Relaxed crystal structures

LiBiPd2O4 (P4/nmm), relaxed in HSE06:
{"group": "P4/nmm", "origin": 2, "cell": {"a": 6.885, "c": 4.438}, "sites": [["Li", "2a", 0.75, 0.25, 0], ["Bi", "2c", 0.25, 0.25, 0.0098], ["Pd", "4e", 0, 0, 0.5], ["O", "8i", 0.25, 0.5232, 0.2678]]}

Ag2BiO3 (Pnn2), relaxed in HSE06:
{"group": "Pnn2", "cell": {"a": 6.025, "b": 6.28, "c": 9.694}, "sites": [["Ag", "4c", 0.0261, 0.2469, 0], ["Ag", "4c", 0.2459, 0.0004, 0.2568], ["Bi", "2a", 0, 0, 0.6449], ["Bi", "2b", 0, 0.5, 0.3502], ["O", "4c", 0.1061, 0.7167, 0.496], ["O", "4c", 0.1712, 0.6824, 0.1945], ["O", "4c", 0.1965, 0.8239, 0.8144]]}

PbBiVO5 (P-1), relaxed in HSE06:
{"group": "P-1", "cell": {"a": 6.124, "b": 7.189, "c": 7.207, "alpha": 103.42, "beta": 111.72, "gamma": 101.79}, "sites": [["Pb", "2i", 0.1469, 0.1186, 0.3318], ["Bi", "2i", 0.3983, 0.7462, 0.9597], ["V", "2i", 0.1893, 0.6604, 0.3814], ["O", "2i", 0.0355, 0.4098, 0.2278], ["O", "2i", 0.0183, 0.2181, 0.6087], ["O", "2i", 0.2626, -0.0129, 0.9325], ["O", "2i", 0.384, 0.6791, 0.6296], ["O", "2i", 0.363, 0.7822, 0.2835]]}
